Relaxed surfaces of Cs2N3I (P4/mbm)

Miller indices refer to the conventional cell with roughly a = 6.4 Å, c = 8.5 Å. A slab's termination, or an adsorbate's site, needn't be the most stable one. Unless it was free, the lattice is the bulk crystal's, which may come from another functional.

A (102) slab (12 Cs, 6 I and 18 N atoms), relaxed in r2SCAN+rVV10:
36
Lattice="6.4714 0 0 0 15.4156 0 0 0 26.0733" pbc="T T F"
N 0.553 0.695 8.342
Cs 0.047 3.711 8.557
I 0.018 7.55 8.636
Cs 0.025 11.353 8.782
N 6.387 15.224 8.776
N 5.743 14.339 9.217
N 2.397 12.847 10.105
Cs 3.152 0.483 10.232
I 3.26 4.481 10.339
Cs 3.255 8.326 10.466
N 3.268 12.149 10.469
N 4.141 11.443 10.836
N 0.862 10.258 11.685
I 6.428 1.859 12.113
Cs 0.014 5.776 12.237
N 0.035 9.562 12.152
Cs 6.437 13.375 12.183
N 5.68 8.865 12.62
N 2.444 7.498 13.454
Cs 3.25 10.587 13.836
Cs 3.202 2.989 13.89
N 3.271 6.802 13.922
I 3.192 14.504 13.96
N 4.098 6.105 14.389
N 0.905 4.92 15.238
N 0.032 4.214 15.604
Cs 0.02 8.037 15.607
I 0.024 11.883 15.735
Cs 6.388 0.465 15.841
N 5.633 3.516 15.969
N 2.507 2.025 16.856
N 3.152 1.139 17.297
Cs 3.261 5.011 17.291
I 3.254 8.813 17.437
Cs 3.282 12.653 17.517
N 3.789 0.253 17.732

A (102) slab (12 Cs, 6 I and 18 N atoms), relaxed in r2SCAN+rVV10:
36
Lattice="6.4714 0 0 0 15.4156 0 0 0 28.6838" pbc="T T F"
Cs 6.385 1.163 8.28
I 0.003 12.907 8.349
N 2.243 2.717 9.373
N 3.178 2.181 9.83
Cs 3.237 13.925 10.017
N 4.126 1.633 10.286
N 0.812 0.328 11.194
Cs 0.053 3.604 11.625
N 0.003 15.024 11.659
I 0.023 7.448 11.847
Cs 0.023 11.183 11.774
N 5.665 14.305 12.12
N 2.466 12.874 12.891
Cs 3.259 0.684 13.344
N 3.286 12.179 13.378
I 3.266 4.513 13.583
Cs 3.261 8.297 13.573
N 4.104 11.483 13.859
N 0.868 10.314 14.825
I 0.03 1.868 15.101
Cs 0.025 13.499 15.111
Cs 0.023 5.697 15.34
N 0.05 9.618 15.306
N 5.702 8.923 15.792
N 2.429 7.492 16.563
I 3.258 14.349 16.836
Cs 3.258 10.614 16.91
N 3.239 6.772 17.025
Cs 3.289 2.777 17.059
N 4.048 6.053 17.489
N 0.89 4.748 18.398
Cs 0.002 7.871 18.667
N 6.414 4.2 18.853
N 5.479 3.664 19.31
I 3.239 8.889 20.335
Cs 3.149 5.218 20.404

A (100) slab (8 Cs, 4 I and 12 N atoms), relaxed in r2SCAN+rVV10:
24
Lattice="6.4714 0 0 0 8.374 0 0 0 27.7529" pbc="T T F"
N 0.982 4.187 8.444
I 6.454 0 8.955
Cs 3.215 2.142 9.092
N 0.025 4.187 9.115
Cs 3.215 6.232 9.092
N 5.527 4.187 9.799
N 2.435 4.187 11.462
Cs 6.457 2.187 12.209
Cs 6.457 6.187 12.209
I 3.218 0 12.291
N 3.26 4.187 12.303
N 4.086 4.187 13.143
N 0.85 4.187 14.61
N 0.024 4.187 15.449
I 6.454 0 15.462
Cs 3.221 2.187 15.544
Cs 3.221 6.187 15.544
N 5.671 4.187 16.291
N 2.291 4.187 17.954
N 3.261 4.187 18.638
Cs 6.451 2.142 18.661
Cs 6.451 6.232 18.661
I 3.218 0 18.798
N 4.218 4.187 19.309

A (112) slab (16 Cs, 8 I and 24 N atoms), relaxed in r2SCAN+rVV10:
48
Lattice="9.152 0 0 0 12.4049 0 0 0 27.2374" pbc="T T F"
N 6.864 11.159 8.483
Cs 4.602 0.798 8.928
Cs 9.126 0.798 8.928
I 2.288 3.974 8.951
I 6.864 3.999 8.981
Cs 0.014 7.095 9.066
Cs 4.562 7.095 9.066
N 1.109 10.173 9.072
N 2.288 10.172 9.074
N 3.467 10.173 9.072
N 6.864 10.167 9.104
N 6.864 9.165 9.736
N 2.288 7.631 11.255
I 2.288 0.574 12.031
Cs 4.601 9.819 12.016
Cs 9.127 9.819 12.016
I 6.864 0.601 12.087
Cs 0.011 3.754 12.12
Cs 4.565 3.754 12.12
N 2.288 6.782 12.072
N 5.686 6.782 12.058
N 6.864 6.782 12.057
N 8.042 6.782 12.058
N 2.288 5.934 12.888
N 6.864 4.273 14.349
Cs 4.587 6.452 15.117
Cs 9.141 6.452 15.117
Cs 0.025 0.387 15.222
Cs 4.551 0.387 15.222
N 1.11 3.425 15.18
N 2.288 3.425 15.18
N 3.466 3.425 15.18
N 6.864 3.425 15.165
I 2.288 9.606 15.15
I 6.864 9.633 15.206
N 6.864 2.575 15.982
N 2.288 1.041 17.501
N 2.288 0.04 18.134
N 5.685 0.034 18.165
N 6.864 0.035 18.163
N 8.043 0.034 18.165
Cs 4.59 3.111 18.171
Cs 9.138 3.111 18.171
I 2.288 6.207 18.257
I 6.864 6.233 18.286
Cs 0.026 9.409 18.309
Cs 4.55 9.409 18.309
N 2.288 11.453 18.755

A (113) slab (20 Cs, 10 I and 30 N atoms), relaxed in r2SCAN+rVV10 with the first 20 atoms held:
60
Lattice="9.152 0 0 4.576 16.0805 0 0 0 28.2949" pbc="T T F"
Cs 4.576 3.224 12.284
Cs 9.152 3.224 12.284
N 6.864 15.302 12.378
I 2.288 6.314 12.956
I 6.864 6.314 12.956
N 11.44 13.407 13.534
Cs 4.576 9.404 13.628
Cs 9.152 9.404 13.628
N 5.686 12.401 14.147
N 6.864 12.401 14.147
N 8.042 12.401 14.147
N 11.44 12.401 14.147
Cs 4.576 15.398 14.667
Cs 9.152 15.398 14.667
N 11.44 11.395 14.761
I 2.288 2.408 15.339
I 6.864 2.408 15.339
N 6.864 9.5 15.917
Cs 4.576 5.497 16.011
Cs 9.152 5.497 16.011
I 11.44 14.538 8.253
Cs 4.623 1.331 8.876
Cs 9.105 1.331 8.876
N 6.864 5.297 9.004
N 2.288 4.222 9.476
N 3.467 4.224 9.474
N 6.864 4.23 9.479
N 10.261 4.224 9.474
Cs 4.603 7.208 9.913
Cs 9.125 7.208 9.913
N 6.864 3.147 9.963
I 11.44 10.159 10.633
I 6.864 10.257 10.62
N 2.288 1.124 10.986
Cs 4.483 13.223 11.182
Cs 9.245 13.223 11.182
N 2.288 0.17 11.684
N 5.686 0.263 11.71
N 6.864 0.263 11.711
N 8.042 0.263 11.71
N 6.864 8.492 16.52
N 3.467 8.55 16.686
N 10.261 8.55 16.686
N 11.44 8.549 16.684
N 6.864 7.477 17.123
Cs 4.65 11.625 17.109
Cs 9.078 11.625 17.109
I 11.44 14.595 17.711
I 6.864 14.668 17.652
N 2.288 5.662 18.349
Cs 4.558 1.543 18.388
Cs 9.17 1.543 18.388
N 5.686 4.524 18.827
N 6.864 4.525 18.825
N 8.042 4.524 18.827
N 2.288 4.566 18.804
N 2.288 3.486 19.249
Cs 4.651 7.42 19.4
Cs 9.077 7.42 19.4
I 6.864 10.32 20.009

A (001) slab (8 Cs, 4 I and 12 N atoms), relaxed in r2SCAN+rVV10:
24
Lattice="6.4714 0 0 0 6.4714 0 0 0 33.128" pbc="T T F"
I 3.236 0 8.5
Cs 0 0 10.335
Cs 3.236 3.236 10.335
N 5.638 2.403 12.306
N 0 3.236 12.31
N 0.833 4.069 12.306
N 3.236 0 12.418
N 2.403 0.833 12.417
N 4.068 5.639 12.417
Cs 0 0 14.376
Cs 3.236 3.236 14.376
I 0 3.236 16.545
I 3.236 0 16.583
Cs 0 0 18.752
Cs 3.236 3.236 18.752
N 5.639 2.403 20.711
N 0 3.236 20.71
N 0.833 4.068 20.711
N 3.236 0 20.818
N 2.403 0.833 20.822
N 4.069 5.638 20.822
Cs 0 0 22.793
Cs 3.236 3.236 22.793
I 0 3.236 24.628

A (201) slab (32 Cs, 16 I and 48 N atoms), relaxed in r2SCAN+rVV10 with the first 28 atoms held:
96
Lattice="12.9429 0 0 0 17.9548 0 0 0 28.4529" pbc="T T F"
N 0 2.739 12.717
N 6.471 2.739 12.717
N 3.236 11.717 12.717
N 9.707 11.717 12.717
Cs 3.236 4.609 13.44
Cs 9.707 4.609 13.44
Cs 0 13.587 13.44
Cs 6.471 13.587 13.44
N 5.639 2.439 13.494
N 12.11 2.439 13.494
N 4.069 11.417 13.494
N 10.54 11.417 13.494
I 0 6.645 14.226
I 6.471 6.645 14.226
I 3.236 15.622 14.226
I 9.707 15.622 14.226
N 2.403 1.873 14.959
N 8.874 1.873 14.959
Cs 3.236 8.681 15.013
Cs 9.707 8.681 15.013
N 0.833 10.851 14.959
N 7.304 10.851 14.959
Cs 0 17.658 15.013
Cs 6.471 17.658 15.013
N 3.236 1.573 15.736
N 9.707 1.573 15.736
N 0 10.55 15.736
N 6.471 10.55 15.736
I 3.215 0.027 8.184
I 0.021 9.004 8.184
Cs 6.299 1.869 8.968
Cs 0.169 1.955 8.967
Cs 9.879 10.846 8.968
Cs 3.067 10.932 8.967
N 8.707 3.864 9.053
N 7.471 12.842 9.053
N 2.302 4.148 9.187
N 0.933 13.125 9.187
N 9.664 3.703 9.71
N 6.515 12.68 9.71
N 3.238 3.88 9.831
N 12.94 12.857 9.831
Cs 12.94 5.896 10.339
Cs 3.239 14.874 10.339
N 10.631 3.533 10.375
N 5.547 12.51 10.375
N 4.19 3.607 10.488
Cs 6.522 5.702 10.467
N 11.989 12.584 10.488
Cs 9.656 14.68 10.467
I 9.605 7.837 11.207
I 3.358 7.855 11.2
I 6.574 16.814 11.207
I 12.821 16.833 11.2
N 0.83 3.038 11.94
N 7.304 3.033 11.937
N 2.405 12.015 11.94
N 8.874 12.01 11.937
Cs 3.238 0.864 11.968
Cs 12.941 9.842 11.968
Cs 9.705 0.918 12.081
Cs 6.474 9.895 12.081
Cs 12.932 3.4 16.372
Cs 3.246 12.377 16.372
N 4.069 1.281 16.514
N 10.536 1.274 16.515
Cs 6.485 3.446 16.489
N 5.642 10.251 16.515
N 12.109 10.258 16.514
Cs 9.694 12.424 16.489
I 9.8 5.448 17.239
I 6.379 14.426 17.239
I 3.132 5.437 17.253
I 0.104 14.414 17.253
Cs 0.011 7.562 17.946
Cs 3.225 16.539 17.946
N 7.392 0.652 17.99
N 8.787 9.63 17.99
N 0.958 0.817 18.055
Cs 6.403 7.445 18.145
N 2.278 9.794 18.055
Cs 9.776 16.422 18.145
N 6.439 0.403 18.65
N 12.935 0.659 18.729
N 9.74 9.381 18.65
N 3.243 9.637 18.729
N 5.498 0.159 19.3
N 10.681 9.136 19.3
N 11.984 0.513 19.394
N 4.194 9.49 19.394
Cs 3.414 2.405 19.509
Cs 9.509 2.404 19.469
Cs 6.669 11.382 19.469
Cs 12.765 11.383 19.509
I 6.453 4.317 20.27
I 9.725 13.295 20.27

A (101) slab (8 Cs, 4 I and 12 N atoms), relaxed in r2SCAN+rVV10:
24
Lattice="6.4714 0 0 0 10.5832 0 0 0 26.5125" pbc="T T F"
Cs 6.409 1.653 8.275
N 2.263 3.512 8.738
N 3.194 3.154 9.352
I 0.012 8.755 9.378
N 4.138 2.787 9.967
Cs 0.068 5.072 10.584
Cs 3.243 10.191 10.822
N 0.84 1.845 11.257
N 0.024 1.336 11.937
I 3.278 6.629 12.079
N 5.679 0.827 12.616
Cs 3.273 2.922 13.141
Cs 0.037 8.352 13.371
N 2.443 10.447 13.897
I 0.042 4.645 14.433
N 3.26 9.938 14.575
N 4.076 9.428 15.255
Cs 0.007 1.082 15.691
Cs 3.304 6.201 15.928
N 0.902 8.486 16.545
I 3.247 2.518 17.135
N 6.43 8.119 17.161
N 5.498 7.761 17.774
Cs 3.174 9.62 18.238

A (111) slab (12 Cs, 6 I and 18 N atoms), relaxed in r2SCAN+rVV10 with the first 14 atoms held:
36
Lattice="9.152 0 0 4.576 9.5427 0 0 0 28.4267" pbc="T T F"
I 6.864 6.251 12.206
I 11.44 6.251 12.206
N 6.864 0.948 13.18
Cs 4.576 3.239 13.167
Cs 9.152 3.239 13.167
N 1.11 0.383 14.213
N 2.288 0.383 14.213
N 3.466 0.383 14.213
N 6.864 0.383 14.213
N 11.44 9.361 15.247
Cs 4.576 7.069 15.26
Cs 9.152 7.069 15.26
I 2.288 4.057 16.221
I 6.864 4.057 16.221
I 6.864 8.107 8.223
Cs 4.637 5.236 9.203
Cs 9.091 5.236 9.203
N 2.288 3.339 9.385
N 5.686 2.564 10.302
N 6.864 2.563 10.305
N 8.042 2.564 10.302
N 2.288 2.665 10.342
Cs 4.663 9.307 11.186
Cs 9.065 9.307 11.186
N 2.288 1.992 11.315
N 6.864 8.444 17.127
Cs 4.661 0.998 17.246
Cs 9.067 0.998 17.246
N 6.864 7.749 18.084
N 10.263 7.67 18.112
N 11.44 7.673 18.112
N 12.617 7.67 18.112
N 6.864 7.057 19.03
Cs 4.65 5.046 19.247
Cs 9.078 5.046 19.247
I 6.864 2.157 20.202
